Relaxed surfaces of NNb4As3 (P63/mmc)

Miller indices refer to the conventional cell with roughly a = 3.4 Å, c = 25.6 Å. A slab's termination, or an adsorbate's site, needn't be the most stable one. Unless it was free, the lattice is the bulk crystal's, which may come from another functional.

A (11-22) slab (42 As, 14 N and 56 Nb atoms), relaxed in r2SCAN:
112
Lattice="5.9207 0 0 0 25.3897 0 0 0 26.6352" pbc="T T F"
As 3.922 2.63 7.397
As 4.941 15.2 7.506
N 0.251 0.046 7.844
As 4.063 6.28 7.839
As 4.791 18.917 7.818
Nb 1.963 1.017 8.031
Nb 0.967 13.604 8.05
Nb 2.33 4.451 8.318
As 3.942 9.858 8.429
Nb 0.599 17.095 8.374
As 4.889 22.469 8.432
Nb 2.318 7.92 8.797
Nb 0.614 20.561 8.76
Nb 4.813 0.808 9.119
N 2.942 25.098 9.136
N 0.048 12.333 9.189
Nb 0.907 24.088 9.272
Nb 2.053 11.356 9.374
Nb 4.178 13.54 9.351
As 0.86 2.669 9.509
As 2.111 15.278 9.465
Nb 4.763 4.296 9.571
Nb 4.104 16.961 9.589
As 0.89 5.996 9.82
As 2.063 18.679 9.81
Nb 4.066 20.387 10.047
Nb 4.786 7.703 10.057
As 2.063 22.008 10.315
As 0.858 9.323 10.351
Nb 3.923 23.909 10.528
Nb 4.955 11.216 10.613
N 5.873 24.917 10.844
N 3.001 12.228 10.904
Nb 1.968 0.585 11.029
Nb 0.982 13.312 11.056
As 3.905 2.412 11.159
As 4.967 15.109 11.213
Nb 1.936 4.083 11.376
Nb 1.032 16.769 11.354
As 3.922 5.768 11.593
As 4.955 18.448 11.586
Nb 1.935 7.463 11.809
Nb 1.013 20.147 11.784
As 4.965 21.828 12.031
As 3.9 9.141 12.067
Nb 1.905 10.956 12.402
Nb 1.032 23.653 12.36
N 5.863 11.993 12.507
N 3.01 24.679 12.463
Nb 4.937 0.345 12.568
Nb 3.933 13.064 12.621
As 0.957 2.216 12.883
As 1.993 14.919 12.906
Nb 4.88 3.842 13.092
Nb 3.987 16.546 13.118
As 0.937 5.542 13.318
As 2.005 18.237 13.318
Nb 4.88 7.242 13.543
Nb 3.987 19.927 13.517
As 1.993 21.555 13.729
As 0.957 8.868 13.752
Nb 3.933 23.409 14.014
Nb 4.937 10.739 14.067
N 5.863 24.481 14.128
Nb 1.905 0.128 14.234
N 3.01 11.795 14.172
Nb 1.032 12.821 14.276
As 3.9 1.943 14.569
As 4.965 14.645 14.604
Nb 1.935 3.622 14.826
Nb 1.013 16.326 14.851
As 3.922 5.316 15.042
As 4.955 18.026 15.049
Nb 1.936 7.001 15.259
Nb 1.032 19.705 15.281
As 4.967 21.365 15.422
As 3.905 8.672 15.476
Nb 1.968 10.499 15.607
Nb 0.982 23.162 15.579
N 3.001 24.246 15.731
N 5.873 11.557 15.792
Nb 4.955 25.258 16.022
Nb 3.923 12.564 16.107
As 0.858 1.761 16.284
As 2.063 14.466 16.32
Nb 4.786 3.381 16.578
Nb 4.066 16.087 16.589
As 0.89 5.088 16.815
As 2.063 17.795 16.826
Nb 4.104 19.513 17.046
Nb 4.763 6.788 17.064
As 0.86 8.415 17.127
As 2.111 21.196 17.17
Nb 4.178 22.934 17.284
Nb 2.053 25.118 17.261
Nb 0.907 12.386 17.363
N 0.048 24.141 17.446
Nb 4.813 10.276 17.516
N 2.942 11.376 17.499
Nb 2.318 3.164 17.838
Nb 0.614 15.913 17.875
As 3.942 1.226 18.206
As 4.889 14.005 18.203
Nb 2.33 6.633 18.317
Nb 0.599 19.379 18.262
Nb 1.963 10.067 18.604
Nb 0.967 22.87 18.585
As 4.063 4.804 18.796
N 0.251 11.038 18.791
As 4.791 17.557 18.818
As 4.941 21.274 19.129
As 3.922 8.454 19.238

A (11-21) slab (42 As, 14 N and 56 Nb atoms), relaxed in r2SCAN with the first 41 atoms held:
112
Lattice="5.9207 0 0 2.9604 25.2165 0 0 0 26.5906" pbc="T T F"
Nb 3.947 16.863 11.178
As 7.894 18.594 11.296
Nb 3.947 20.324 11.413
As 7.894 21.999 11.527
Nb 3.947 23.854 11.653
N 5.921 24.869 11.722
Nb 4.934 0.667 11.791
As 0.987 2.522 11.917
Nb 4.934 4.197 12.031
As 0.987 5.928 12.148
Nb 4.934 7.658 12.266
As 6.907 9.333 12.38
Nb 4.934 11.188 12.506
N 2.96 12.203 12.575
Nb 6.907 13.218 12.644
As 4.934 15.072 12.77
Nb 6.907 16.748 12.883
As 4.934 18.478 13.001
Nb 6.907 20.208 13.118
As 4.934 21.884 13.232
Nb 6.907 23.738 13.358
N 2.96 24.753 13.427
Nb 1.974 0.551 13.496
As 3.947 2.406 13.622
Nb 1.974 4.081 13.736
As 3.947 5.812 13.854
Nb 1.974 7.542 13.971
As 3.947 9.217 14.085
Nb 1.974 11.072 14.211
N 5.921 12.087 14.28
Nb 3.947 13.102 14.349
As 1.974 14.957 14.475
Nb 3.947 16.632 14.589
As 7.894 18.362 14.706
Nb 3.947 20.093 14.824
As 7.894 21.768 14.938
Nb 3.947 23.623 15.064
N 5.921 24.637 15.132
Nb 4.934 0.436 15.201
As 0.987 2.29 15.327
Nb 4.934 3.966 15.441
As 1.954 15.134 7.306
As 7.708 18.83 7.463
Nb 1.624 11.83 7.575
N 5.719 12.594 7.56
Nb 3.986 13.513 7.916
As 7.951 22.522 7.854
Nb 3.516 17.035 8.114
As 0.974 2.52 8.185
As 1.209 6.147 8.332
Nb 3.52 20.524 8.306
N 6.03 25.132 8.38
Nb 4.256 24.15 8.484
As 7.044 9.6 8.627
Nb 4.867 0.803 8.714
Nb 5.336 4.398 8.949
Nb 5.347 7.775 9.245
N 2.993 12.356 9.203
Nb 5.11 11.389 9.283
Nb 6.885 13.537 9.34
As 4.996 15.354 9.364
Nb 7.031 16.998 9.376
As 4.979 18.717 9.497
Nb 7.036 20.454 9.599
As 4.972 22.076 9.782
Nb 6.864 23.904 10.034
Nb 2.026 0.821 10.125
N 2.99 24.957 10.067
As 3.914 2.663 10.187
Nb 1.855 4.306 10.233
As 3.879 6.01 10.373
Nb 1.908 7.767 10.493
As 3.932 9.435 10.616
Nb 1.988 11.286 10.765
N 5.945 12.283 10.943
Nb 3.969 13.373 10.98
As 1.993 15.21 11.076
As 0.983 5.708 15.6
Nb 4.891 7.444 15.764
As 6.903 9.086 15.765
Nb 4.983 10.899 15.797
N 2.932 11.932 15.944
Nb 6.879 13.012 16.043
As 4.987 14.862 16.209
Nb 7.025 16.514 16.386
As 4.987 18.241 16.493
Nb 7.026 19.972 16.625
As 4.971 21.622 16.672
Nb 6.857 23.464 16.723
Nb 2.016 0.382 16.822
N 2.935 24.543 16.786
As 3.911 2.207 17.069
Nb 1.838 3.825 17.255
As 3.874 5.559 17.366
Nb 4.009 12.825 17.398
Nb 1.895 7.37 17.486
Nb 1.621 10.844 17.51
N 5.773 11.857 17.605
As 3.857 9.105 17.657
Nb 3.538 16.408 17.654
Nb 3.528 19.889 17.899
As 1.978 14.451 18.159
Nb 4.035 23.488 18.151
Nb 4.652 0.137 18.362
As 7.717 18.097 18.518
N 5.83 24.383 18.476
Nb 5.368 3.758 18.551
Nb 5.31 7.273 18.742
As 7.909 21.778 18.668
As 0.93 1.752 19.028
As 1.157 5.473 19.344
As 6.777 9.166 19.333
